Relaxed surfaces of InSbSe (Pm)

Miller indices refer to the conventional cell with roughly a = 7.0 Å, b = 4.1 Å, c = 7.8 Å, beta = 106.8°. A slab's termination, or an adsorbate's site, needn't be the most stable one. Unless it was free, the lattice is the bulk crystal's, which may come from another functional.

A (001) slab (4 In, 4 Sb and 4 Se atoms), relaxed in r2SCAN+rVV10 with the first 6 atoms held:
12
Lattice="4.0723 0 0 0 6.799 0 0 0 25.8715" pbc="T T F"
In 2.036 3.674 9.908
In 0 6.794 10.071
Se 0 2.439 11.055
Se 2.036 5.822 11.468
Sb 2.036 2.087 14.404
Sb 0 4.082 14.517
Sb 2.036 4.295 7.175
Sb 0 6.282 7.287
In 2.036 1.481 17.148
In 0 4.636 17.295
Se 0 0.262 18.302
Se 2.036 3.646 18.662

A (010) slab (16 In, 16 Sb and 16 Se atoms), relaxed in r2SCAN+rVV10 with the first 18 atoms held:
48
Lattice="8.5728 0 0 1.2755 11.4741 0 0 0 30.6293" pbc="T T F"
Sb 4.791 0.574 13.278
Se 0.669 1.584 13.278
In 6.774 2.56 13.278
Sb 1.143 6.311 13.278
Se 5.594 7.321 13.278
In 3.125 8.297 13.278
In 0.012 0.013 15.315
Se 7.078 4.217 15.315
Sb 2.309 4.688 15.315
In 4.937 5.75 15.315
Se 3.43 9.954 15.315
Sb 7.233 10.425 15.315
Sb 4.791 0.574 17.351
Se 0.669 1.584 17.351
In 6.774 2.56 17.351
Sb 1.143 6.311 17.351
Se 5.594 7.321 17.351
In 3.125 8.297 17.351
Se 3.703 9.981 7.149
Sb 8.192 8.5 7.557
In 1.352 10.699 7.713
Se 8.535 1.389 9.111
In 3.204 8.524 9.245
Se 5.456 7.236 9.262
Sb 6.422 9.768 9.376
In 5.709 1.705 9.771
Sb 9.342 7.425 10.041
Sb 2.063 4.912 10.96
Se 6.799 4.008 11.08
In 4.801 5.682 11.345
In 1.372 11.416 11.32
Se 3.638 10.111 11.379
Sb 7.692 9.886 12.006
Sb 2.768 4.149 18.623
Se 7.287 4.374 19.25
In 5.02 5.679 19.309
In 9.725 11.419 19.285
Se 3.15 9.745 19.549
Sb 6.987 10.649 19.669
Sb 4.418 1.688 20.588
In 2.061 7.442 20.859
Sb 1.498 4.03 21.253
Se 0.532 1.499 21.367
In 6.852 2.787 21.384
Se 4.887 7.126 21.519
In 5.001 4.962 22.917
Sb 3.268 2.763 23.072
Se 7.352 4.244 23.48

A (102) slab (10 In, 10 Sb and 10 Se atoms), relaxed in r2SCAN+rVV10 with the first 16 atoms held:
30
Lattice="4.0723 0 0 0 17.374 0 0 0 30.2103" pbc="T T F"
Se 2.036 15.896 11.717
In 2.036 3.4 12.236
Se 0 1.8 12.764
Sb 2.036 11.278 12.832
In 0 6.17 13.683
Sb 0 13.045 13.765
Se 2.036 4.704 14.548
In 2.036 9.582 15.067
Se 0 7.982 15.595
Sb 2.036 0.086 15.662
In 0 12.352 16.513
Sb 0 1.853 16.596
Se 2.036 10.886 17.379
In 2.036 15.764 17.898
Se 0 14.164 18.426
Sb 2.036 6.268 18.493
Sb 2.036 16.075 7.316
Sb 0 0.518 8.084
In 2.036 14.286 9.543
Se 0 12.757 9.911
Sb 2.036 5.153 10.04
In 0 17.29 10.829
Sb 0 6.922 10.964
Sb 0 8.161 19.147
In 0 1.167 19.34
Se 2.036 17.105 20.225
In 2.036 4.587 20.787
Se 0 3.023 21.319
In 0 7.29 21.831
Se 2.036 6.145 23.065

A (101) slab (8 In, 8 Sb and 8 Se atoms), relaxed in r2SCAN+rVV10 with the first 10 atoms held:
24
Lattice="4.0723 0 0 0 11.5448 0 0 0 31.4324" pbc="T T F"
Sb 0 6.63 12.768
In 2.036 2.954 13.181
Se 0 1.273 13.301
In 0 5.284 15.263
Se 2.036 3.651 15.742
Sb 2.036 10.445 15.69
Sb 0 0.384 17.028
In 2.036 8.252 17.441
Se 0 6.572 17.561
In 0 10.583 19.523
Sb 2.036 11.049 7.395
Sb 0 1.053 8.607
Se 0 7.229 8.999
In 2.036 8.783 9.135
In 0 11.311 11.103
Sb 2.036 5.159 11.424
Se 2.036 9.75 11.683
Sb 2.036 3.809 19.685
Se 2.036 8.941 20.021
Sb 0 5.521 20.732
In 2.036 1.867 21.742
Se 0 0.217 21.932
In 0 4.338 23.344
Se 2.036 2.884 24.25
